Relaxed structures from a DFT study of the etch step HF(g) → F (on 1 Al) + H (on 1 Al and 2 Ni) (HF breaking its H-F bond) on bare NiAl(110)

They can include metastable forms and reference structures, such as a clean host or a free molecule. Learned potentials proposed many of the starting structures, and made any amorphous part.

A slab (Al32FHNi32), relaxed in r2SCAN+rVV10 with the first 32 atoms held:
66
Lattice="11.4299 0 0 -5.7149 8.0822 0 0 0 22.5" pbc="T T F"
Al 1.429 0 6
Al 4.286 0 6
Al 7.144 0 6
Al 10.001 0 6
Ni 0 2.021 6
Ni 2.857 2.021 6
Ni 5.715 2.021 6
Ni 8.572 2.021 6
Al -1.429 4.041 6
Al 1.429 4.041 6
Al 4.286 4.041 6
Al 7.144 4.041 6
Ni -2.857 6.062 6
Ni 0 6.062 6
Ni 2.857 6.062 6
Ni 5.715 6.062 6
Ni 0 0 8.021
Ni 2.857 0 8.021
Ni 5.715 0 8.021
Ni 8.572 0 8.021
Al -1.429 2.021 8.021
Al 1.429 2.021 8.021
Al 4.286 2.021 8.021
Al 7.144 2.021 8.021
Ni -2.857 4.041 8.021
Ni 0 4.041 8.021
Ni 2.858 4.041 8.021
Ni 5.715 4.041 8.021
Al -4.286 6.062 8.021
Al -1.429 6.062 8.021
Al 1.429 6.062 8.021
Al 4.286 6.062 8.021
Al 10.001 0.003 10.037
Ni 0.002 2.021 10.01
Ni 2.858 2.018 10.008
Ni 5.715 2.018 10.008
Ni 8.57 2.021 10.01
Al -1.429 4.041 10.038
Al 1.427 4.042 10.034
Al 4.286 4.039 10.031
Al 7.145 4.042 10.034
Ni -2.858 6.062 10.009
Ni 0 6.061 10.008
Ni 2.867 6.059 10.026
Ni 5.705 6.059 10.025
Al -4.285 8.081 10.034
Al -1.429 8.081 10.038
Al 1.428 8.08 10.034
Ni 0.001 0.004 11.934
Ni 2.858 0.002 11.938
Ni 5.715 0.002 11.939
Ni 8.571 0.003 11.934
Ni 0.001 4.039 11.94
Ni 2.864 4.041 11.928
Ni 5.708 4.04 11.929
Ni 8.571 4.04 11.94
Al 1.432 2.023 12.132
Al 4.286 2.026 12.14
Al 7.14 2.023 12.132
Al 10.001 2.019 12.134
Al -4.281 6.062 12.123
Al -1.429 6.061 12.13
Al 1.423 6.062 12.124
Al 4.286 6.087 12.211
H 4.318 4.63 14.133
F 4.298 5.547 14.391

A slab (Al32FHNi32), relaxed in r2SCAN+rVV10 with the first 32 atoms held:
66
Lattice="11.4299 0 0 -5.7149 8.0822 0 0 0 22.5" pbc="T T F"
Al 1.429 0 6
Al 4.286 0 6
Al 7.144 0 6
Al 10.001 0 6
Ni 0 2.021 6
Ni 2.857 2.021 6
Ni 5.715 2.021 6
Ni 8.572 2.021 6
Al -1.429 4.041 6
Al 1.429 4.041 6
Al 4.286 4.041 6
Al 7.144 4.041 6
Ni -2.857 6.062 6
Ni 0 6.062 6
Ni 2.857 6.062 6
Ni 5.715 6.062 6
Ni 0 0 8.021
Ni 2.857 0 8.021
Ni 5.715 0 8.021
Ni 8.572 0 8.021
Al -1.429 2.021 8.021
Al 1.429 2.021 8.021
Al 4.286 2.021 8.021
Al 7.144 2.021 8.021
Ni -2.857 4.041 8.021
Ni 0 4.041 8.021
Ni 2.858 4.041 8.021
Ni 5.715 4.041 8.021
Al -4.286 6.062 8.021
Al -1.429 6.062 8.021
Al 1.429 6.062 8.021
Al 4.286 6.062 8.021
Al 1.429 0 10.036
Al 7.143 0 10.036
Al 10.001 0.003 10.037
Ni 0.002 2.022 10.011
Ni 2.859 2.02 10.01
Ni 5.713 2.02 10.01
Ni 8.571 2.021 10.012
Al -1.429 4.041 10.039
Al 1.431 4.041 10.041
Al 4.286 4.041 10.03
Al 7.141 4.041 10.042
Ni -2.859 6.06 10.012
Ni 0.002 6.06 10.012
Ni 2.859 6.061 10.012
Ni 5.714 6.061 10.011
Al -1.429 8.079 10.038
Ni 0.004 0.005 11.937
Ni 8.568 0.005 11.938
Ni 0.002 4.041 11.94
Ni 2.877 4.042 11.943
Ni 5.694 4.042 11.944
Ni 8.57 4.041 11.941
Ni -2.862 8.078 11.939
Ni 0.004 8.078 11.938
Al -1.429 2.022 12.136
Al 1.433 2.024 12.137
Al 4.286 2.009 12.132
Al 7.139 2.025 12.137
Al -1.429 6.061 12.136
Al 1.432 6.059 12.139
Al 4.286 6.078 12.131
Al 7.139 6.059 12.139
H 4.288 4.136 14.152
F 4.275 4.401 15.052
